Relaxed crystal structures

Sr2Eu2Bi2O (I4/mmm), relaxed in r2SCAN:
{"group": "I4/mmm", "cell": {"a": 4.956, "c": 17.454}, "sites": [["Sr", "4e", 0, 0, 0.1664], ["Eu", "4c", 0, 0.5, 0], ["Bi", "4e", 0, 0, 0.3632], ["O", "2a", 0, 0, 0]]}

Sr2SiO4 (I4/mmm), relaxed in r2SCAN:
{"group": "I4/mmm", "cell": {"a": 3.705, "c": 12.239}, "sites": [["Si", "2a", 0, 0, 0], ["O", "4c", 0, 0.5, 0], ["O", "4e", 0, 0, 0.1466], ["Sr", "4e", 0, 0, 0.3554]]}

Sr2ScO4 (I4/mmm), relaxed in r2SCAN:
{"group": "I4/mmm", "cell": {"a": 4.085, "c": 12.607}, "sites": [["Sc", "2a", 0, 0, 0], ["O", "4c", 0, 0.5, 0], ["O", "4e", 0, 0, 0.1673], ["Sr", "4e", 0, 0, 0.3598]]}
